Relaxed structures: Pm-3m NiAl(111) on P-1 In4Sn3O12(001)

8 cells of NiAl(111) on 3 of In4Sn3O12(001), with [10-1] along [110]; the film is strained by +1.8% and −0.5% in the plane and +0.0% along its normal. The learned potential PET-MAD placed the film on the substrate, for up to three pairs of terminations. DFT then relaxed up to 6 Å on each side of the interface, with the rest of the substrate held and the rest of the film rigid, and the same atoms of each slab alone.

The interface (Al56In48Ni56O144Sn36), relaxed in r2SCAN+rVV10:
340
Lattice="5.1666 6.1835 0 -13.3661 6.1835 0 0 0 50.4" pbc="T T F"
O -9.258 6.325 7.298
O -3.081 6.325 7.298
O 3.097 6.325 7.298
Sn -1.984 1.909 8.044
Sn -9.173 8.092 8.044
Sn -2.995 8.092 8.044
O -3.868 2.599 8.072
O -11.057 8.782 8.072
O -4.879 8.782 8.072
O -7.559 3.777 8.194
O -1.381 3.777 8.194
O -8.569 9.961 8.194
In -9.957 4.721 8.475
In -3.779 4.721 8.475
In 2.399 4.721 8.475
O -11.799 5.727 8.854
O -5.621 5.727 8.854
O 0.556 5.727 8.854
In -12.066 7.658 9.638
In -5.889 7.658 9.638
In 0.289 7.658 9.638
O -0.847 1.602 9.679
O -8.036 7.786 9.679
O -1.858 7.786 9.679
Sn -6.777 4.452 10.036
Sn -0.599 4.452 10.036
Sn -7.788 10.636 10.036
O -8.795 5.099 10.204
O -2.618 5.099 10.204
O 3.56 5.099 10.204
O -4.983 3.542 10.299
O 1.194 3.542 10.299
O -5.994 9.726 10.299
O -3.283 1.539 11.156
O -10.472 7.723 11.156
O -4.294 7.723 11.156
O -12.842 6.222 11.265
O -6.665 6.222 11.265
O -0.487 6.222 11.265
Sn -8.667 6.831 11.391
Sn -2.489 6.831 11.391
Sn 3.688 6.831 11.391
O -7.442 3.483 11.789
O -1.264 3.483 11.789
In -3.429 3.615 11.845
In 2.749 3.615 11.845
O -8.452 9.666 11.789
In -4.44 9.799 11.845
O -9.839 5.556 12.639
O -3.661 5.556 12.639
O 2.516 5.556 12.639
In -11.687 6.755 12.944
In -5.51 6.755 12.944
In 0.668 6.755 12.944
O -4.77 2.712 13.209
O 1.407 2.712 13.209
O -5.781 8.895 13.209
O -0.872 1.214 13.278
O -8.061 7.397 13.278
O -1.883 7.397 13.278
Sn -6.68 3.192 13.718
Sn -0.502 3.192 13.718
Sn -7.691 9.376 13.718
O -6.454 5.202 14.097
O -0.277 5.202 14.097
O -7.465 11.385 14.097
O -2.438 3.563 14.343
O -9.626 9.746 14.343
O -3.449 9.746 14.343
In -8.811 5.768 14.532
In -2.633 5.768 14.532
In 3.545 5.768 14.532
O -10.654 7.008 14.851
O -4.476 7.008 14.851
O 1.702 7.008 14.851
O -5.862 2.927 15.604
O 0.315 2.927 15.604
O -6.873 9.111 15.604
Sn -3.774 2.673 15.658
Sn -10.963 8.856 15.658
Sn -4.785 8.856 15.658
In -11.936 5.586 16.14
In -5.759 5.586 16.14
In 0.419 5.586 16.14
O -10.047 4.69 16.317
O -3.869 4.69 16.317
O 2.308 4.69 16.317
O -7.839 6.209 16.321
O -1.661 6.209 16.321
O 4.517 6.209 16.321
O -2.318 2.848 17.218
O -11.715 7.512 17.214
O -5.538 7.512 17.214
O 0.64 7.512 17.214
O -9.507 9.031 17.218
O -3.329 9.031 17.218
In -0.429 1.951 17.395
In -7.617 8.135 17.395
In -1.44 8.135 17.395
O -6.503 4.611 17.931
O -0.325 4.611 17.931
Sn -8.591 4.865 17.877
Sn -2.413 4.865 17.877
Sn 3.765 4.865 17.877
O -7.514 10.794 17.931
O -8.9 6.713 18.683
O -2.722 6.713 18.683
O 3.455 6.713 18.683
In -3.554 1.77 19.003
In -10.743 7.953 19.003
In -4.565 7.953 19.003
O -3.75 3.975 19.192
O 2.428 3.975 19.192
O -4.761 10.158 19.192
O 0.267 2.336 19.438
O -6.922 8.519 19.438
O -0.744 8.519 19.438
Sn -5.685 4.346 19.816
Sn 0.493 4.346 19.816
Sn -6.696 10.529 19.816
O -7.595 4.826 20.326
O -1.417 4.826 20.326
O -11.493 6.324 20.257
O -5.316 6.324 20.257
O 0.862 6.324 20.257
O -8.606 11.009 20.326
In -0.678 0.782 20.591
In -7.866 6.966 20.591
In -1.689 6.966 20.591
O -2.539 1.979 20.903
O -9.727 8.162 20.903
O -3.55 8.162 20.903
In -2.762 3.92 21.673
O -4.935 4.09 21.737
O 1.243 4.09 21.737
In -9.95 10.104 21.673
In -3.773 10.104 21.673
O -5.946 10.274 21.737
Sn -10.882 6.848 22.183
Sn -4.705 6.848 22.183
Sn 1.473 6.848 22.183
O 0.477 1.328 22.285
O -9.05 6 22.331
O -2.873 6 22.331
O 3.305 6 22.331
O -6.712 7.511 22.285
O -0.534 7.511 22.285
O -3.57 2.441 23.328
O -7.41 3.953 23.282
O -1.232 3.953 23.282
O -10.759 8.625 23.328
O -4.581 8.625 23.328
O -8.421 10.136 23.282
Sn -5.578 3.104 23.43
Sn 0.6 3.104 23.43
Sn -6.589 9.287 23.43
O -11.525 5.862 23.876
O -5.347 5.862 23.876
O 0.83 5.862 23.876
In -7.521 6.032 23.94
In -1.343 6.032 23.94
In 4.834 6.032 23.94
O -0.555 1.79 24.71
O -7.743 7.973 24.71
O -1.566 7.973 24.71
In -2.416 2.986 25.022
In -9.604 9.17 25.022
In -3.427 9.17 25.022
O -8.865 5.126 25.287
O -2.688 5.126 25.287
O 3.49 5.126 25.287
O -4.967 3.628 25.356
O 1.211 3.628 25.356
O -5.978 9.812 25.356
Sn -10.8 5.6 25.785
Sn -4.616 5.627 25.753
Sn 1.592 5.616 25.789
O -10.579 7.601 26.226
O -4.371 7.611 26.213
O 1.8 7.641 26.206
O -6.548 6.007 26.404
O -0.327 5.976 26.398
O -12.731 5.982 26.541
In 0.545 1.995 26.559
In -6.725 8.2 26.601
In -0.558 8.189 26.608
O -1.34 3.186 26.958
O -8.654 9.357 26.994
O -2.411 9.374 26.951
Sn -7.911 5.054 27.619
Sn -1.716 5.08 27.602
O -9.949 5.185 27.596
O -3.77 5.192 27.551
O 2.338 5.388 27.75
Sn -8.942 11.201 27.795
In -2.579 1.851 28.192
O -1.799 7.061 28.283
In -3.724 7.949 28.316
In -9.899 7.968 28.321
O 1.35 2.481 28.437
O -5.832 8.557 28.431
O -4.68 2.324 28.527
O -8.038 7.006 28.484
O -0.866 0.777 28.671
O -6.551 4.99 29.135
O -2.523 3.728 29.333
O -0.365 5.19 29.305
O -7.501 11.063 29.278
In -4.527 4.524 29.353
O -3.577 9.816 29.44
In -5.514 10.569 29.399
O -9.792 9.9 29.472
In 1.584 4.382 29.594
Sn -0.241 7.152 29.811
Sn 0.739 1.09 29.889
O -4.51 6.643 29.881
O -10.712 6.676 29.855
Sn -6.489 7.045 29.858
O 1.518 6.528 30.748
O 0.363 2.946 30.883
O -1.674 7.765 30.995
O -6.387 8.776 30.995
In -7.392 3.761 31.069
In -1.757 4.424 31.117
In -8.356 10.165 31.085
O -5.166 3.854 31.208
O -7.374 6.054 31.495
O -13.248 6.214 31.456
Al 1.903 6.675 32.55
Al 0.156 3.219 32.652
Al -4.486 4.367 32.734
Al -8.611 5.603 32.712
Al -1.816 7.49 32.746
Al -5.77 8.555 32.664
Al -12.293 6.109 32.919
Al -9.987 9.011 32.9
Ni -3.551 9.291 33.435
Ni -2.265 5.152 33.464
Ni -6.236 6.09 33.648
Ni 1.791 4.461 33.748
Ni -7.679 9.912 33.678
Ni -0.847 1.327 33.791
Ni -10.227 6.834 33.81
Ni 0.334 8.247 33.778
Al -2.607 2.841 34.19
Al -4.015 6.809 34.172
Al -0.06 5.929 34.277
Al -5.414 10.672 34.323
Al -6.597 3.709 34.356
Al 3.938 5.221 34.377
Al -8.012 7.625 34.423
Al 1.383 2.103 34.563
Ni -0.458 3.673 35.129
Ni -4.388 4.433 35.121
Ni -5.785 8.343 35.081
Ni -8.364 5.272 35.16
Ni 2.157 6.747 35.176
Ni -1.833 7.538 35.158
Ni -12.391 5.976 35.277
Ni -9.793 9.112 35.3
Al -2.208 5.207 35.963
Al -6.155 6.014 36.011
Al -3.595 9.097 35.961
Al -0.811 1.346 36.107
Al 1.759 4.45 36.098
Al -10.165 6.754 36.132
Al 0.377 8.301 36.084
Al -7.57 9.842 36.07
Ni -3.956 6.764 36.728
Ni -2.581 2.883 36.764
Ni -6.566 3.691 36.836
Ni -0.016 5.986 36.805
Ni -5.376 10.603 36.819
Ni 1.414 2.12 36.94
Ni 3.99 5.203 36.858
Ni -7.962 7.515 36.885
Al -0.403 3.673 37.667
Al -4.351 4.447 37.656
Al -8.347 5.197 37.673
Al -12.34 5.968 37.716
Al 2.194 6.759 37.681
Al -1.796 7.528 37.666
Al -5.744 8.293 37.653
Al -9.745 9.077 37.724
Ni -0.76 1.342 38.501
Ni 1.823 4.434 38.501
Ni -2.164 5.207 38.501
Ni -6.152 5.979 38.501
Ni -10.139 6.753 38.501
Ni 0.419 8.298 38.501
Ni -3.568 9.071 38.501
Ni -7.556 9.844 38.501
Al 1.446 2.113 39.353
Al -2.542 2.886 39.353
Al -6.529 3.659 39.353
Al 4.029 5.205 39.353
Al 0.042 5.978 39.353
Al -3.946 6.751 39.353
Al -7.933 7.524 39.353
Al -5.35 10.616 39.353
Ni -0.339 3.658 40.141
Ni -4.326 4.431 40.141
Ni -8.313 5.204 40.141
Ni -12.301 5.977 40.141
Ni 2.245 6.75 40.141
Ni -1.743 7.523 40.141
Ni -5.73 8.296 40.141
Ni -9.717 9.069 40.141
Al -0.72 1.337 40.931
Al 1.863 4.429 40.931
Al -2.124 5.202 40.931
Al -6.112 5.975 40.931
Al -10.099 6.748 40.931
Al 0.459 8.293 40.931
Al -3.528 9.066 40.931
Al -7.516 9.839 40.931
Ni 1.49 2.107 41.848
Ni -2.497 2.88 41.848
Ni -6.484 3.652 41.848
Ni 4.074 5.198 41.848
Ni 0.086 5.971 41.848
Ni -3.901 6.744 41.848
Ni -7.888 7.517 41.848
Ni -5.305 10.609 41.848
Al -0.303 3.651 42.674
Al -4.29 4.424 42.674
Al -8.277 5.197 42.674
Al -12.265 5.97 42.674
Al 2.281 6.742 42.674
Al -1.707 7.515 42.674
Al -5.694 8.288 42.674
Al -9.681 9.061 42.674
Ni -0.678 1.331 43.181
Ni 1.905 4.423 43.181
Ni -2.082 5.196 43.181
Ni -6.07 5.969 43.181
Ni -10.057 6.742 43.181
Ni 0.501 8.287 43.181
Ni -3.486 9.06 43.181
Ni -7.474 9.833 43.181
